Relaxed crystal structures

In3SbS2 (Immm), relaxed in r2SCAN:
{"group": "Immm", "cell": {"a": 4.055, "b": 5.846, "c": 12.407}, "sites": [["In", "2a", 0, 0, 0], ["In", "4i", 0, 0, 0.3252], ["Sb", "2d", 0.5, 0, 0.5], ["S", "4j", 0.5, 0, 0.1803]]}

In3PS2 (Immm), relaxed in r2SCAN:
{"group": "Immm", "cell": {"a": 3.917, "b": 5.524, "c": 11.93}, "sites": [["In", "2a", 0, 0, 0], ["In", "4i", 0, 0, 0.3411], ["P", "2d", 0.5, 0, 0.5], ["S", "4j", 0.5, 0, 0.1766]]}

In3SbSe2 (Immm), relaxed in r2SCAN:
{"group": "Immm", "cell": {"a": 4.188, "b": 5.949, "c": 12.618}, "sites": [["In", "2a", 0, 0, 0], ["In", "4i", 0, 0, 0.3306], ["Sb", "2d", 0.5, 0, 0.5], ["Se", "4j", 0.5, 0, 0.1764]]}

In3AsSe2 (Immm), relaxed in r2SCAN:
{"group": "Immm", "cell": {"a": 4.076, "b": 5.77, "c": 12.351}, "sites": [["In", "2a", 0, 0, 0], ["In", "4i", 0, 0, 0.3416], ["As", "2d", 0.5, 0, 0.5], ["Se", "4j", 0.5, 0, 0.1751]]}

In3AsTe2 (Immm), relaxed in r2SCAN:
{"group": "Immm", "cell": {"a": 4.259, "b": 5.993, "c": 12.956}, "sites": [["In", "2a", 0, 0, 0], ["In", "4i", 0, 0, 0.3544], ["As", "2d", 0.5, 0, 0.5], ["Te", "4j", 0.5, 0, 0.1715]]}
